Relaxed structures: I4/mmm NbPd3(112) on Fm-3m Cu(110)

2 cells of NbPd3(112) on 6 of Cu(110), with [11-1] along [1-10]; the film is strained by +4.0% and −2.8% in the plane and −0.2% along its normal. The learned potential PET-MAD placed the film on the substrate, for up to three pairs of terminations. DFT then relaxed up to 6 Å on each side of the interface, with the rest of the substrate held and the rest of the film rigid, and the same atoms of each slab alone.

The interface (60 Cu, 12 Nb and 36 Pd atoms), relaxed in r2SCAN+rVV10:
108
Lattice="5.0479 0 0 0 10.7081 0 0 0 38.4" pbc="T T F"
Cu 1.266 1.783 7.014
Cu 3.789 1.783 7.014
Cu 1.266 5.352 7.014
Cu 3.789 5.352 7.014
Cu 1.266 8.921 7.014
Cu 3.789 8.921 7.014
Cu 0.004 3.568 8.149
Cu 2.528 3.568 8.149
Cu 0.004 7.137 8.149
Cu 2.528 7.137 8.149
Cu 0.004 10.706 8.149
Cu 2.528 10.706 8.149
Cu 1.267 1.785 9.446
Cu 3.791 1.785 9.446
Cu 1.267 5.354 9.446
Cu 3.791 5.354 9.446
Cu 1.267 8.924 9.446
Cu 3.791 8.924 9.446
Cu 0.001 0 10.681
Cu 2.525 0 10.681
Cu 0.001 3.569 10.681
Cu 2.525 3.569 10.681
Cu 0.001 7.139 10.681
Cu 2.525 7.139 10.681
Cu 1.262 1.785 11.92
Cu 3.786 1.785 11.92
Cu 1.262 5.354 11.92
Cu 3.786 5.354 11.92
Cu 1.262 8.924 11.92
Cu 3.786 8.924 11.92
Cu 0 3.567 13.175
Cu 2.525 3.57 13.179
Cu 0 7.145 13.177
Cu 2.526 7.144 13.178
Cu 0.001 10.704 13.18
Cu 2.525 10.702 13.183
Cu 1.267 1.773 14.433
Cu 3.785 1.776 14.431
Cu 1.263 5.357 14.424
Cu 3.791 5.36 14.435
Cu 1.263 8.929 14.441
Cu 3.79 8.926 14.452
Cu 0.007 3.565 15.658
Cu 2.525 3.57 15.666
Cu 0.005 7.148 15.681
Cu 2.525 7.148 15.671
Cu 0.005 10.703 15.687
Cu 2.526 10.696 15.697
Cu 3.784 5.333 16.949
Cu 1.28 1.789 16.983
Cu 3.796 1.796 16.959
Cu 1.263 5.347 16.959
Cu 1.261 8.928 17.019
Cu 3.79 8.932 17.014
Cu 0.008 0.05 18.142
Cu 0.018 3.562 18.108
Cu 2.534 3.554 18.133
Cu 2.523 7.109 18.102
Cu 5.029 7.095 18.127
Cu 2.546 0.044 18.163
Pd 3.777 8.667 19.886
Nb 1.23 1.94 20.036
Pd 1.23 4.721 20.045
Pd 3.783 5.953 20.074
Pd 3.809 0.646 20.239
Pd 3.822 3.267 20.239
Pd 1.219 9.935 20.183
Nb 1.298 7.337 20.323
Nb 4.749 4.646 22.331
Pd 2.173 0.64 22.392
Pd 4.705 1.965 22.426
Pd 2.158 3.302 22.354
Pd 2.186 5.971 22.399
Pd 4.641 7.333 22.351
Pd 2.216 8.669 22.409
Nb 4.717 9.996 22.363
Pd 0.593 0.619 24.637
Nb 3.113 1.971 24.646
Pd 0.604 3.31 24.634
Pd 3.13 4.634 24.627
Pd 0.591 5.982 24.628
Pd 0.592 8.655 24.631
Pd 3.122 10.003 24.647
Nb 3.121 7.314 24.666
Pd 4.058 0.629 26.883
Pd 1.534 1.965 26.883
Pd 4.058 3.301 26.883
Nb 1.534 4.642 26.883
Pd 4.058 5.983 26.883
Pd 1.534 7.319 26.883
Pd 4.058 8.655 26.883
Nb 1.534 9.996 26.883
Pd 2.47 0.624 29.122
Pd 2.47 3.306 29.124
Pd 5.018 4.641 29.126
Pd 2.47 5.978 29.122
Pd 2.47 8.66 29.124
Pd 5.018 9.995 29.126
Nb 4.973 1.964 29.222
Nb 4.973 7.318 29.222
Nb 3.438 4.643 31.214
Nb 3.438 9.998 31.214
Pd 0.839 0.637 31.365
Pd 0.84 3.299 31.369
Pd 0.839 5.991 31.365
Pd 0.84 8.653 31.369
Pd 3.411 1.965 31.456
Pd 3.411 7.319 31.456

The strained slab of I4/mmm NbPd3(112) alone (12 Nb and 36 Pd atoms), relaxed in r2SCAN+rVV10:
48
Lattice="5.0479 0 0 0 10.7081 0 0 0 25.6" pbc="T T F"
Pd 1.256 4.643 7.076
Pd 1.256 9.997 7.076
Pd 3.849 0.612 7.193
Pd 3.848 3.321 7.193
Pd 3.849 5.966 7.193
Pd 3.848 8.675 7.193
Nb 1.259 1.967 7.35
Nb 1.261 7.321 7.35
Nb 4.777 4.644 9.319
Nb 4.777 9.998 9.319
Pd 2.2 0.624 9.43
Pd 4.718 1.966 9.438
Pd 2.2 3.308 9.43
Pd 2.2 5.978 9.43
Pd 4.717 7.32 9.437
Pd 2.2 8.663 9.43
Pd 0.621 0.621 11.672
Nb 3.134 1.966 11.705
Pd 0.621 3.312 11.672
Pd 3.16 4.644 11.67
Pd 0.621 5.975 11.672
Nb 3.135 7.32 11.705
Pd 0.621 8.666 11.672
Pd 3.161 9.998 11.67
Pd 4.095 0.63 13.919
Pd 1.571 1.966 13.919
Pd 4.095 3.302 13.919
Nb 1.571 4.643 13.919
Pd 4.095 5.984 13.919
Pd 1.571 7.32 13.919
Pd 4.095 8.656 13.919
Nb 1.571 9.997 13.919
Pd 2.507 0.626 16.159
Pd 2.507 3.307 16.16
Pd 0.007 4.642 16.162
Pd 2.507 5.98 16.159
Pd 2.507 8.661 16.16
Pd 0.007 9.996 16.162
Nb 5.01 1.965 16.258
Nb 5.01 7.319 16.258
Nb 3.475 4.645 18.25
Nb 3.475 9.999 18.25
Pd 0.876 0.639 18.401
Pd 0.876 3.3 18.405
Pd 0.876 5.993 18.401
Pd 0.876 8.654 18.405
Pd 3.448 1.966 18.492
Pd 3.448 7.321 18.492
